Relaxed point defects in Na4ZnWN4 (I222)

Each is one defect in a periodic cell, named by the atoms that it adds and removes. Nearby atoms may have rearranged, and its site needn't be the most stable one. Unless it was free, the lattice is the bulk crystal's, which may come from another functional.

One N vacancy (N23Na24W6Zn6, charge -1), loosely relaxed in r2SCAN:
59
Lattice="-2.666 -8.5347 -4.7234 2.666 -8.5347 4.7234 -10.664 0 0" pbc="T T T"
Zn -13.298 -8.524 -4.677
W -5.296 -8.531 -4.71
N -6.478 -9.571 -3.65
N -9.416 -7.497 -3.711
N -11.805 -9.496 -3.604
N -4.112 -7.523 -3.613
Na -2.617 -11.365 -3.136
Na -7.981 -5.697 -3.073
Na -10.588 -5.64 -2.96
Na -10.639 -11.383 -2.852
Na -5.274 -11.441 -2.808
Na -5.375 -5.728 -2.839
Na -7.981 -8.542 -1.913
Na -10.549 -8.622 -1.66
Na -2.611 -8.375 -1.745
Na -5.323 -8.543 -1.596
Na -10.721 -2.91 -1.552
Na -5.324 -14.256 -1.506
N -1.46 -12.397 -1.052
N -9.129 -10.424 -1.136
N -3.82 -10.338 -1.071
N -6.855 -6.719 -1.077
N -9.247 -4.713 -1.07
N -3.944 -4.654 -1.129
N -6.785 -12.443 -0.984
Zn -0.123 -6.029 -0.181
W -7.982 -11.386 0.02
Zn -5.314 -11.356 0.028
W -2.653 -11.374 0.007
Zn -10.647 -11.339 -0.013
W -8.061 -5.688 0.014
Zn -5.436 -5.71 -0.038
W -2.885 -5.477 0.159
N -1.341 -4.721 0.961
N -9.198 -12.357 1.108
N -3.85 -12.388 1.079
N -1.484 -10.362 1.098
N -6.805 -10.347 1.086
N -9.179 -6.693 1.128
N -3.921 -6.68 1.108
N -6.848 -4.672 1.069
Na -0.094 -14.099 1.528
Na -5.339 -8.542 1.608
Na 0.017 -8.523 1.584
Na -5.254 -2.927 1.59
Na -7.995 -8.53 1.924
Na -2.64 -8.488 1.879
Na -0.001 -5.67 2.742
Na -5.339 -5.666 2.797
Na -5.373 -11.394 2.868
Na -0.032 -11.331 2.852
Na -2.716 -11.372 3.105
Na -8.001 -5.689 3.107
N -4.146 -9.55 3.621
N -6.504 -7.505 3.648
N 1.22 -9.539 3.662
N -1.148 -7.525 3.651
Zn -2.63 -8.571 4.702
W -5.305 -8.512 4.706

One Zn vacancy (N24Na24W6Zn5, charge -1, atomic moments summing to 0.7 μB), loosely relaxed in r2SCAN:
59
Lattice="-2.666 -8.5347 -4.7234 2.666 -8.5347 4.7234 -10.664 0 0" pbc="T T T"
W -10.624 -8.533 -4.722
N -11.707 -9.707 -3.767
N -4.286 -7.375 -3.765
N -6.562 -9.473 -3.566
N -9.44 -7.578 -3.557
Na -8.033 -11.282 -3.087
Na -7.997 -5.694 -3.091
Na -5.313 -11.341 -2.899
Na -10.676 -5.752 -2.852
Na -10.656 -11.455 -2.781
Na -5.353 -5.587 -2.825
Na -2.678 -8.573 -2.575
Na -8.009 -8.52 -1.815
Na -10.773 -8.642 -1.593
Na -5.241 -8.429 -1.607
Na -10.666 -14.27 -1.526
Na -10.696 -2.902 -1.517
N -3.809 -10.33 -1.156
N -1.486 -12.417 -1.101
N -6.796 -12.327 -1.051
N -1.531 -6.758 -1.134
N -6.798 -6.676 -1.066
N -3.866 -4.681 -1.116
N -9.203 -10.375 -1.042
N -9.194 -4.718 -1.033
W -2.658 -11.354 -0.057
Zn -5.336 -17.045 -0.003
W -8.008 -11.354 0.048
Zn -0.002 -11.42 -0.003
Zn -5.334 -11.303 -0.004
Zn -0.003 -5.782 -0.003
W -7.984 -5.71 0.041
W -2.681 -5.711 -0.046
Zn -5.335 -5.643 -0.002
N -3.871 -12.326 1.042
N -1.465 -10.374 1.035
N -1.475 -4.717 1.028
N -9.18 -12.417 1.093
N -6.859 -10.33 1.15
N -9.137 -6.757 1.126
N -3.87 -6.677 1.058
N -6.802 -4.679 1.111
Na 0.003 -14.273 1.515
Na 0.032 -2.902 1.511
Na 0.105 -8.642 1.587
Na -5.427 -8.432 1.601
Na -2.661 -8.52 1.808
Na -7.99 -8.572 2.567
Na -0.009 -11.46 2.773
Na 0.01 -5.755 2.849
Na -5.313 -5.591 2.82
Na -5.351 -11.343 2.892
Na -2.632 -11.282 3.079
Na -2.67 -5.695 3.083
N -4.106 -9.476 3.557
N -1.229 -7.582 3.553
N 1.04 -9.71 3.759
N -6.383 -7.377 3.76
W -0.038 -8.534 4.715

One W vacancy (N24Na24W5Zn6, charge -6), loosely relaxed in r2SCAN:
59
Lattice="-2.666 -8.5347 -4.7234 2.666 -8.5347 4.7234 -10.664 0 0" pbc="T T T"
Zn -8.138 -8.543 -4.669
N -12.352 -9.96 -3.873
N -6.451 -9.559 -3.559
N -4.242 -7.546 -3.6
Na -10.818 -8.337 -3.495
Na -10.664 -11.189 -3.181
Na -2.824 -11.568 -2.96
Na -10.483 -5.534 -3.003
Na -7.776 -5.551 -2.947
Na -5.44 -11.478 -2.807
Na -5.201 -5.717 -2.737
Na -2.563 -8.717 -1.988
Na -8.246 -8.332 -1.942
Na -5.386 -8.582 -1.585
Na -5.543 -14.505 -1.185
N -9.155 -10.329 -1.155
N -1.504 -6.741 -1.161
Na -10.442 -2.562 -1.156
N -1.566 -12.41 -1.107
N -9.143 -4.671 -1.096
N -6.783 -12.344 -1.037
N -3.907 -10.389 -1.009
N -6.771 -6.701 -1.008
N -3.844 -4.715 -1.002
N -6.385 -1.48 -0.78
Zn -10.662 -11.312 -0.181
Zn -10.666 -5.787 -0.142
W -2.668 -11.379 0.013
W -7.997 -11.317 -0.019
W -2.661 -5.776 0.002
W -7.993 -5.678 0.009
W -2.687 -0.036 -0.006
Zn -5.346 -11.322 0.119
Zn -5.327 -5.782 0.167
N -6.387 -15.563 0.828
N -9.214 -12.375 0.957
N -1.422 -10.38 1.011
N -9.222 -6.704 1.018
N -1.474 -4.755 1.043
N -6.841 -10.346 1.141
N -3.824 -6.768 1.137
N -6.842 -4.679 1.119
Na 0.219 -14.508 1.154
N -3.776 -12.382 1.153
Na -5.481 -2.61 1.203
Na 0.046 -8.592 1.583
Na -7.785 -8.348 1.933
Na -2.793 -8.723 2.002
Na 0.182 -11.517 2.755
Na -0.091 -5.773 2.781
Na -2.423 -11.484 3.003
Na -5.226 -11.32 2.988
Na -8.17 -5.499 2.95
Na -5.478 -5.596 3.065
Na -5.266 -8.453 3.425
N 1.093 -9.58 3.569
N -1.145 -7.593 3.566
N -6.971 -7.07 3.863
Zn -7.937 -8.531 4.673

One W vacancy (N24Na24W5Zn6, charge -5, atomic moments summing to 0.7 μB), loosely relaxed in r2SCAN:
59
Lattice="-2.666 -8.5347 -4.7234 2.666 -8.5347 4.7234 -10.664 0 0" pbc="T T T"
Zn -2.874 -8.531 -4.686
Na -10.893 -8.426 -4.332
N -12.531 -9.906 -3.769
N -4.489 -7.433 -3.753
N -6.633 -9.636 -3.665
Na -7.612 -5.775 -3.093
Na -8.063 -11.347 -2.944
Na -5.223 -11.322 -2.945
Na -10.498 -5.627 -2.575
Na -5.118 -5.539 -2.578
Na -8.393 -8.326 -2.007
Na -10.476 -13.883 -1.731
Na -2.081 -8.826 -1.704
Na -5.309 -8.492 -1.659
Na -5.399 -14.328 -1.499
Na -10.4 -2.469 -1.189
Na -4.866 -2.489 -1.164
N -6.784 -12.248 -1.108
N -1.51 -6.652 -1.071
N -1.464 -12.477 -0.994
N -3.792 -10.377 -1.023
N -6.813 -6.667 -1.001
N -9.126 -10.244 -0.936
N -3.836 -4.585 -0.871
N -9.176 -4.536 -0.942
Na -7.937 -14.363 -0.675
Zn -10.637 -11.313 -0.213
Zn -5.307 -11.308 -0.038
W -8.017 -5.639 0.03
W -2.628 -11.427 0.063
W -7.954 -11.334 0.069
W -2.695 -5.73 0.075
Zn -0.048 -5.757 0.16
Zn -5.369 -5.712 0.287
Na -7.88 -2.517 0.709
N -6.566 -15.502 0.857
N -9.115 -12.546 0.929
N -3.794 -12.476 1.054
N -1.407 -10.428 1.087
N -3.889 -6.815 1.08
N -9.211 -6.667 1.106
N -6.854 -4.582 1.079
Na 0.203 -14.601 1.179
N -6.783 -10.376 1.212
N -1.515 -4.815 1.251
Na -0.06 -8.568 1.507
Na 0.147 -3.291 1.791
Na -2.833 -8.732 1.876
Na -8.091 -8.48 1.97
Na -5.461 -8.419 2.307
Na 0.21 -11.615 2.633
Na -5.126 -11.47 2.679
Na 0.26 -6.018 3.247
N -1.334 -7.689 3.454
N 0.961 -9.631 3.568
N -4.09 -9.797 3.71
N -7.078 -7.29 3.781
W -0.222 -8.609 4.643
Zn -3.059 -8.411 4.613

One interstitial N atom (N25Na24W6Zn6, charge +1, atomic moments summing to 1.4 μB), loosely relaxed in r2SCAN:
61
Lattice="-2.666 -8.5347 -4.7234 2.666 -8.5347 4.7234 -10.664 0 0" pbc="T T T"
Zn -2.717 -8.563 -4.695
W -10.714 -8.485 -4.693
W -5.381 -8.52 -4.704
N -11.871 -9.54 -3.627
N -6.556 -9.505 -3.612
N -9.526 -7.466 -3.619
N -4.196 -7.501 -3.628
Na -2.656 -11.389 -3.127
Na -8.033 -5.627 -3.111
Na -10.667 -11.378 -2.85
Na -5.348 -11.37 -2.847
Na -10.695 -5.682 -2.702
Na -5.387 -5.699 -2.733
Na -2.676 -8.558 -1.895
Na -7.995 -8.499 -1.875
Na -10.638 -8.624 -1.597
Na -8.238 -14.045 -1.513
Na -5.326 -8.548 -1.55
N -3.538 -4.702 -1.405
N -6.762 -12.357 -1.089
N -1.448 -12.43 -1.068
N -9.15 -10.373 -1.112
N -3.829 -10.414 -1.123
N -6.799 -6.681 -0.995
N -9.198 -4.63 -1.004
N -1.377 -6.85 -0.925
N -4.346 -4.158 -0.549
Zn -10.627 -11.382 -0.077
Zn -5.38 -17.017 0.025
W -7.957 -11.352 -0.016
Zn -5.296 -11.369 0.004
W -2.632 -11.382 -0.023
W -2.551 -5.798 -0.007
Zn -10.603 -5.658 0.1
W -8.035 -5.696 0.054
Zn -5.466 -5.816 0.321
N -3.854 -6.768 0.931
N -9.137 -12.414 1.025
N -1.453 -10.316 1.008
N -3.806 -12.353 1.113
N -6.788 -10.346 1.081
N -9.215 -6.74 1.092
N -1.501 -4.769 1.125
Na -0.022 -14.219 1.242
N -6.894 -4.759 1.243
Na -5.328 -2.87 1.522
Na -0.055 -8.473 1.594
Na -5.389 -8.521 1.669
Na -8.045 -8.566 1.905
Na -2.688 -8.527 1.871
Na 0.054 -11.242 2.657
Na -5.326 -11.367 2.855
Na -2.708 -11.054 2.978
Na -0.104 -5.658 2.962
Na -7.971 -11.336 3.111
Na -8.159 -5.792 3.067
Na -2.81 -5.745 3.121
N -4.204 -9.454 3.634
N -1.244 -7.527 3.64
N 1.152 -9.55 3.684
N -6.601 -7.485 3.705

One interstitial N atom (N25Na24W6Zn6, charge +3), loosely relaxed in r2SCAN:
61
Lattice="-2.666 -8.5347 -4.7234 2.666 -8.5347 4.7234 -10.664 0 0" pbc="T T T"
W -10.765 -8.468 -4.665
N -11.909 -9.589 -3.66
N -9.551 -7.481 -3.563
N -4.301 -7.826 -3.547
Na -5.483 -5.859 -3.019
Na -10.587 -11.335 -2.938
Na -10.671 -5.594 -2.796
Na -5.123 -11.564 -2.501
Na -2.693 -8.572 -1.87
Na -8.164 -8.397 -1.767
Na -10.762 -8.597 -1.576
Na -5.346 -14.246 -1.468
Na -5.289 -8.496 -1.282
N -9.124 -10.398 -1.195
N -6.85 -6.621 -1.159
N -1.614 -6.517 -1.195
N -1.48 -12.487 -1.04
N -6.732 -12.395 -1.018
N -3.82 -10.388 -1.021
N -9.258 -4.552 -1.024
N -3.659 -3.972 -0.45
Zn -10.619 -11.43 -0.183
Zn -5.55 -16.798 -0.102
W -2.63 -11.398 0.033
W -7.955 -11.349 -0.034
Zn -10.667 -5.69 -0.026
W -8.062 -5.643 -0.049
N -2.978 -2.922 0.002
Zn -0.03 -0.056 0.012
Zn -5.512 -5.859 0.146
W -2.647 -5.664 0.084
Zn -5.283 -11.322 0.165
N -3.682 -1.852 0.371
N -9.226 -6.738 0.947
N -3.954 -6.746 0.891
N -9.153 -12.38 0.992
N -1.414 -10.312 0.982
N -6.802 -10.298 1.067
N -6.865 -4.752 1.124
Na 0.141 -14.404 1.187
N -3.788 -12.332 1.214
N -1.45 -5.056 1.322
Na -0.005 -8.503 1.455
Na -5.437 -14.044 1.606
Na -5.292 -3.043 1.63
Na 0.117 -3.014 1.617
Na -5.382 -8.521 1.714
Na -2.723 -8.564 1.774
Na -7.952 -8.433 1.798
Na 0.126 -11.257 2.462
Na -5.315 -11.316 2.937
Na 0.055 -5.849 2.924
Na -8.025 -5.654 2.98
Na -5.394 -5.617 3.027
Na -7.964 -11.245 3.076
Na -2.674 -11.161 3.146
N 1.212 -9.282 3.389
N -4.24 -9.359 3.607
N -1.278 -7.595 3.801
N -6.645 -7.39 3.811
W 0.004 -8.692 4.619

One interstitial N atom (N25Na24W6Zn6, charge -1), loosely relaxed in r2SCAN:
61
Lattice="-2.666 -8.5347 -4.7234 2.666 -8.5347 4.7234 -10.664 0 0" pbc="T T T"
Zn -13.305 -8.536 -4.693
Zn -7.969 -8.54 -4.688
W -5.299 -8.518 -4.692
N -9.457 -7.475 -3.661
N -4.105 -7.481 -3.655
N -11.816 -9.505 -3.604
N -6.477 -9.459 -3.561
Na -2.546 -11.433 -3.074
Na -8.033 -5.647 -3.055
Na -5.226 -11.388 -3.031
Na -2.685 -5.633 -3.041
Na -10.515 -11.327 -2.897
Na -5.391 -5.705 -2.929
Na -10.68 -5.657 -2.828
Na -8.009 -8.571 -1.915
Na -2.677 -8.412 -1.83
Na -10.592 -14.187 -1.576
Na -10.671 -8.471 -1.591
Na -5.35 -8.55 -1.594
Na -10.758 -2.929 -1.565
Na -5.33 -2.894 -1.574
Na -5.27 -14.197 -1.486
N -4.079 -4.855 -1.274
N -6.807 -12.391 -1.077
N -1.453 -12.376 -1.057
N -9.185 -10.354 -1.106
N -3.816 -10.347 -1.122
N -6.904 -6.752 -1.098
N -1.453 -6.536 -1.11
N -9.18 -4.643 -1.024
N -3.456 -3.908 -0.247
Zn -5.323 -11.353 -0.081
Zn -5.381 -5.81 -0.101
W -7.971 -17.049 0.01
W -7.986 -11.351 -0.025
Zn -10.66 -11.344 -0.046
W -2.657 -11.349 -0.01
W -8.007 -5.705 0.024
Zn 0.024 -5.735 0.049
W -2.606 -5.593 0.146
N -3.874 -12.361 1.041
N -6.796 -10.325 1.035
N -9.177 -12.349 1.059
N -1.492 -10.302 1.053
N -9.168 -6.725 1.121
N -3.858 -6.665 1.088
N -6.786 -4.73 1.081
N -1.333 -4.849 1.336
Na -5.1 -3.001 1.466
Na -5.343 -8.498 1.599
Na -0.026 -8.479 1.629
Na -8.005 -8.557 1.932
Na -2.686 -8.499 1.937
Na -0.031 -11.292 2.709
Na -5.358 -11.345 2.788
Na -5.28 -5.692 2.776
Na 0.097 -5.74 2.929
N -6.489 -7.531 3.633
N -4.124 -9.565 3.682
N 1.21 -9.558 3.684
N -1.17 -7.538 3.67

One interstitial N atom (N25Na24W6Zn6, charge +2, atomic moments summing to 0.7 μB), loosely relaxed in r2SCAN:
61
Lattice="-2.666 -8.5347 -4.7234 2.666 -8.5347 4.7234 -10.664 0 0" pbc="T T T"
W -10.775 -8.479 -4.67
Zn -2.724 -8.535 -4.699
N -11.926 -9.585 -3.666
N -9.566 -7.486 -3.564
N -4.295 -7.804 -3.538
Na -5.479 -5.848 -3.005
Na -10.594 -11.327 -2.945
Na -10.695 -5.591 -2.79
Na -5.184 -11.547 -2.532
Na -2.694 -8.582 -1.864
Na -8.135 -8.406 -1.786
Na -10.762 -8.576 -1.587
Na -5.339 -14.229 -1.454
Na -5.259 -8.469 -1.338
N -9.137 -10.389 -1.188
N -6.85 -6.615 -1.156
N -1.58 -6.571 -1.174
N -1.5 -12.47 -1.059
N -6.757 -12.41 -1.007
N -3.849 -10.402 -1.028
N -9.26 -4.56 -1.017
N -3.571 -4.056 -0.476
Zn -10.646 -11.415 -0.181
Zn -5.554 -16.809 -0.099
W -7.977 -11.353 -0.029
W -2.639 -11.387 0.025
Zn -0.017 -5.724 -0.023
W -8.05 -5.635 -0.04
N -2.831 -2.945 -0.023
Zn -5.308 -11.332 0.149
Zn -5.487 -5.83 0.145
W -2.639 -5.692 0.111
N -3.598 -1.82 0.315
N -3.973 -6.792 0.892
N -9.187 -12.378 0.99
N -1.432 -10.289 0.963
N -9.208 -6.725 0.962
N -6.824 -10.316 1.079
N -6.855 -4.733 1.127
N -3.798 -12.334 1.2
Na 0.086 -14.382 1.319
N -1.452 -5.079 1.347
Na -0.005 -8.482 1.437
Na -5.435 -14.069 1.617
Na -5.236 -3.03 1.589
Na 0.058 -3.004 1.591
Na -5.365 -8.556 1.701
Na -2.71 -8.55 1.81
Na -7.941 -8.427 1.804
Na 0.086 -11.234 2.477
Na -5.314 -11.328 2.924
Na 0.056 -5.847 2.934
Na -8.018 -5.642 3.008
Na -5.381 -5.645 2.995
Na -8.014 -11.251 3.114
Na -2.607 -11.183 3.185
N 1.214 -9.238 3.358
N -4.242 -9.387 3.622
N -1.307 -7.56 3.813
N -6.634 -7.405 3.785
W 0.001 -8.682 4.587

N in place of one Na atom (N25Na23W6Zn6, charge +2), loosely relaxed in r2SCAN:
60
Lattice="-2.666 -8.5347 -4.7234 2.666 -8.5347 4.7234 -10.664 0 0" pbc="T T T"
W -10.584 -8.522 -4.702
N -9.499 -7.403 -3.662
N -11.796 -9.559 -3.638
N -6.446 -9.434 -3.625
N -4.102 -7.237 -3.541
N -3.354 -6.446 -3.124
Na -11.526 -5.934 -3.149
Na -5.271 -11.364 -2.86
Na -10.617 -11.388 -2.848
Na -5.547 -5.492 -2.643
Na -8.058 -8.382 -1.924
Na -2.537 -8.67 -1.832
Na -5.263 -14.127 -1.574
Na -10.607 -8.498 -1.568
Na -10.569 -14.161 -1.442
N -3.824 -10.384 -1.155
N -9.146 -10.307 -1.178
Na -5.506 -8.687 -1.15
N -1.474 -12.411 -1.113
N -6.771 -12.332 -1.142
N -1.518 -6.797 -1.009
N -6.83 -6.667 -1.038
N -3.921 -4.683 -1.007
N -9.166 -4.515 -0.914
Zn -10.635 -11.38 -0.067
W -7.955 -11.289 -0.086
Zn -10.668 -5.674 -0.144
W -2.645 -17.014 0.027
Zn -5.33 -16.932 0.005
Zn -5.302 -11.372 -0.036
W -2.64 -11.38 -0.048
W -2.694 -5.717 0.021
W -8.001 -5.65 0.063
Zn -5.359 -5.724 0.109
N -9.119 -12.281 1.001
N -3.874 -12.333 1.046
N -1.444 -10.367 1.027
N -6.744 -10.259 0.981
N -9.239 -6.719 1.011
N -1.493 -4.696 1.036
N -3.843 -6.71 1.14
N -6.8 -4.746 1.21
Na 0.103 -8.625 1.531
Na 0.103 -2.966 1.536
Na -5.8 -13.904 1.639
Na -5.309 -2.861 1.563
Na -5.224 -8.55 1.714
Na -7.872 -8.399 1.707
Na -2.581 -8.522 1.825
Na 0.025 -11.576 2.696
Na 0.059 -5.684 2.68
Na -5.301 -11.293 2.842
Na -5.273 -5.695 2.91
Na -8 -11.49 2.957
Na -2.617 -11.321 3.051
N -6.488 -7.616 3.62
N -1.095 -7.562 3.623
N -4.022 -9.522 3.708
N 1.199 -9.525 3.739
Zn -7.783 -8.935 4.489

N in place of one Na atom (N25Na23W6Zn6, charge -2), loosely relaxed in r2SCAN:
60
Lattice="-2.666 -8.5347 -4.7234 2.666 -8.5347 4.7234 -10.664 0 0" pbc="T T T"
Zn -2.685 -8.574 -4.673
N -11.819 -9.667 -3.821
N -6.569 -9.651 -3.822
N -9.479 -7.538 -3.793
N -4.195 -7.492 -3.819
Na -8.033 -11.378 -3.107
Na -2.717 -11.302 -3.065
Na -2.648 -5.767 -3.084
Na -7.973 -5.822 -3.041
Na -10.59 -5.681 -2.927
Na -10.712 -11.414 -2.784
Na -5.362 -11.361 -2.807
Na -5.356 -5.794 -2.778
Na -7.75 -8.643 -1.869
Na -11.03 -8.614 -1.742
Na -3.91 -8.3 -1.604
Na -5.314 -2.884 -1.568
Na -10.624 -2.845 -1.575
Na -5.425 -14.276 -1.503
N -1.262 -6.486 -1.283
N -1.496 -12.457 -1.085
N -6.875 -12.353 -1.089
N -3.879 -10.501 -1.053
N -3.882 -4.839 -1.127
N -9.102 -4.656 -1.126
N -9.251 -10.331 -1.045
N -6.804 -6.721 -0.997
N -1.991 -7.485 -0.39
Zn -10.611 -5.596 -0.086
W -2.705 -11.506 0.021
W -8.055 -11.36 0.007
Zn -5.379 -11.407 -0.004
Zn -0.054 -11.418 0.044
W -7.987 -5.665 0.024
W -2.719 -5.762 0.103
Zn -5.357 -5.649 0.056
N -3.917 -12.548 1.049
N -9.21 -12.419 1.067
N -6.865 -10.376 1.097
N -9.211 -6.645 1.081
N -1.48 -4.689 1.071
N -6.831 -4.627 1.11
N -1.548 -10.539 1.166
Na -0.247 -8.42 1.323
N -3.998 -6.532 1.3
Na -5.513 -8.413 1.449
Na -2.781 -8.549 1.645
Na -8.172 -8.579 1.882
Na -5.315 -11.384 2.757
Na -0.084 -5.702 2.759
Na 0.005 -11.488 2.878
Na -5.45 -5.637 2.9
Na -8.125 -5.792 3.149
N -4.17 -9.538 3.469
N -1.209 -7.587 3.516
N 1.182 -9.616 3.599
N -6.586 -7.55 3.591
W -5.341 -8.566 4.589
Zn -2.69 -8.581 4.584
W -0.031 -8.589 4.606

N in place of one Na atom (N25Na23W6Zn6, charge +1, atomic moments summing to 0.6 μB), loosely relaxed in r2SCAN:
60
Lattice="-2.666 -8.5347 -4.7234 2.666 -8.5347 4.7234 -10.664 0 0" pbc="T T T"
W -10.611 -8.532 -4.708
N -4.116 -7.236 -3.789
N -9.515 -7.385 -3.699
N -11.823 -9.535 -3.623
N -6.468 -9.414 -3.595
N -3.306 -6.442 -3.427
Na -11.562 -5.943 -3.146
Na -8.341 -5.443 -3.013
Na -10.606 -11.369 -2.86
Na -5.258 -11.345 -2.898
Na -5.328 -5.465 -2.574
Na -2.632 -8.552 -1.899
Na -8.078 -8.35 -1.95
Na -5.271 -14.155 -1.518
Na -10.666 -8.481 -1.546
Na -10.587 -14.174 -1.362
N -6.761 -12.317 -1.172
N -9.142 -10.279 -1.18
Na -5.551 -8.683 -1.204
N -1.464 -12.383 -1.134
N -3.815 -10.345 -1.124
N -1.571 -6.716 -0.999
N -6.834 -6.619 -1.035
N -9.177 -4.501 -0.866
N -3.941 -4.491 -0.756
Zn -10.622 -11.373 -0.08
W -7.943 -11.282 -0.113
Zn -10.697 -5.682 -0.106
Zn -5.341 -16.97 -0.014
W -2.666 -17.046 -0.006
Zn -5.29 -11.388 -0.045
W -2.63 -11.373 -0.05
W -8.025 -5.658 0.101
W -2.717 -5.652 0.105
Zn -5.38 -5.694 0.182
N -3.841 -12.373 1.034
N -9.103 -12.292 0.963
N -1.431 -10.386 1.041
N -6.733 -10.275 0.976
N -9.261 -6.759 1.011
N -3.869 -6.698 1.186
N -1.469 -4.727 1.154
N -6.849 -4.778 1.289
Na 0.112 -2.966 1.526
Na -5.259 -2.918 1.5
Na 0.141 -8.686 1.556
Na -5.199 -8.58 1.711
Na -7.846 -8.4 1.686
Na -2.551 -8.492 1.76
Na 0.046 -11.626 2.694
Na 0.063 -5.702 2.722
Na -5.282 -11.335 2.83
Na -7.992 -11.506 2.932
Na -5.291 -5.701 2.968
Na -2.576 -11.255 3.067
N -6.505 -7.651 3.591
N -1.116 -7.628 3.552
N -4.055 -9.556 3.717
N 1.166 -9.638 3.737
Zn -7.825 -8.955 4.462

N in place of one Na atom (N25Na23W6Zn6, charge -1, atomic moments summing to 0.7 μB), loosely relaxed in r2SCAN:
60
Lattice="-2.666 -8.5347 -4.7234 2.666 -8.5347 4.7234 -10.664 0 0" pbc="T T T"
Zn -2.695 -8.556 -4.689
N -11.841 -9.664 -3.833
N -6.557 -9.656 -3.825
N -9.5 -7.553 -3.768
N -4.199 -7.469 -3.828
Na -8.055 -11.377 -3.1
Na -7.976 -5.836 -3.065
Na -2.739 -11.24 -3.026
Na -10.571 -5.656 -2.93
Na -10.734 -11.427 -2.809
Na -5.376 -11.351 -2.776
Na -5.373 -5.786 -2.784
Na -7.703 -8.679 -1.857
Na -10.908 -8.647 -1.78
Na -4.014 -8.315 -1.629
Na -5.317 -2.866 -1.563
Na -5.45 -14.296 -1.511
N -1.269 -6.514 -1.246
N -6.874 -12.374 -1.084
N -1.508 -12.445 -1.082
N -3.871 -4.836 -1.128
N -9.161 -4.671 -1.116
N -3.889 -10.485 -1.025
N -9.244 -10.349 -1.048
N -6.819 -6.73 -1.015
N -1.966 -7.5 -0.55
W -2.708 -11.492 0.037
W -8.05 -11.376 0.012
Zn -5.383 -11.42 0.011
Zn -0.055 -11.414 0.024
W -8.003 -5.683 0.008
Zn -10.611 -5.457 0.049
Zn -5.378 -5.698 0.063
W -2.727 -5.733 0.056
N -3.91 -12.538 1.07
N -9.22 -12.429 1.067
N -6.866 -10.39 1.102
N -9.23 -6.638 1.092
N -1.503 -4.676 1.059
N -6.841 -4.641 1.08
N -1.538 -10.522 1.165
N -3.965 -6.555 1.25
Na -0.13 -8.526 1.415
Na -0.002 -14.273 1.547
Na -5.449 -8.479 1.471
Na -2.738 -8.552 1.691
Na -8.103 -8.545 1.872
Na -5.317 -11.406 2.781
Na -0.094 -5.702 2.845
Na 0.004 -11.463 2.858
Na -5.448 -5.647 2.885
Na -7.947 -11.325 3.148
Na -8.123 -5.783 3.141
N -4.17 -9.541 3.479
N -1.233 -7.591 3.515
N 1.168 -9.581 3.565
N -6.581 -7.545 3.581
W -5.351 -8.568 4.589
Zn -2.701 -8.592 4.613
W -0.036 -8.575 4.601

N in place of one Zn atom (N25Na24W6Zn5, charge +1), loosely relaxed in r2SCAN:
60
Lattice="-2.666 -8.5347 -4.7234 2.666 -8.5347 4.7234 -10.664 0 0" pbc="T T T"
W -10.794 -8.621 -4.641
N -3.755 -7.558 -4.016
N -6.566 -9.5 -3.669
N -9.601 -7.48 -3.71
N -11.594 -9.723 -3.498
Na -7.998 -11.399 -3.101
Na -7.979 -5.71 -3.12
Na -5.281 -5.765 -2.942
Na -5.307 -11.367 -2.822
Na -10.648 -5.651 -2.761
Na -10.58 -11.523 -2.653
Na -2.596 -8.585 -2.118
Na -8.048 -8.501 -1.987
Na -10.651 -8.571 -1.541
Na -5.395 -8.622 -1.486
N -6.814 -12.408 -1.071
N -3.81 -10.374 -1.116
N -6.821 -6.747 -1.053
N -9.161 -4.694 -1.051
N -3.843 -4.714 -1.142
N -1.448 -12.432 -1.024
N -9.142 -10.342 -1.023
N -1.492 -6.763 -1.046
W -7.961 -11.362 0.03
Zn -5.294 -11.429 -0.016
W -2.633 -11.38 -0.008
W -7.997 -5.723 0.032
Zn -5.335 -5.698 -0.027
W -2.679 -5.707 -0.019
Zn -0.006 -5.674 0.007
Zn 0.034 -11.356 0.105
N -1.497 -4.652 1.03
N -3.82 -12.399 1.067
N -6.741 -10.359 1.062
N -1.461 -10.363 1.084
N -9.209 -6.707 1.111
N -3.88 -6.681 1.092
N -6.797 -4.756 1.136
N -9.138 -12.31 1.186
Na -5.283 -8.605 1.498
Na -0.142 -8.414 1.462
Na 0.072 -14.129 1.602
Na 0.084 -2.888 1.572
Na -8.036 -8.586 1.79
Na -2.714 -8.559 1.799
Na -5.26 -11.44 2.822
Na -0.077 -5.644 2.832
Na -5.37 -5.709 2.872
Na 0.065 -11.278 2.974
Na -2.622 -11.349 3.086
Na -8.118 -5.736 3.14
Na -2.71 -5.674 3.071
Na -7.845 -11.322 3.151
N -1.271 -7.556 3.535
N -4.292 -9.472 3.574
N 1.657 -9.31 3.967
N -7.125 -7.747 3.994
N 2.338 -8.248 4.51
Zn -2.823 -8.412 4.584
W -0.162 -8.506 4.692
